Relaxed crystal structures

PuPt2 (Fd-3m), relaxed in r2SCAN:
{"group": "Fd-3m", "origin": 2, "cell": {"a": 7.703}, "sites": [["Pu", "8a", 0.125, 0.125, 0.125], ["Pt", "16d", 0.5, 0.5, 0.5]]}
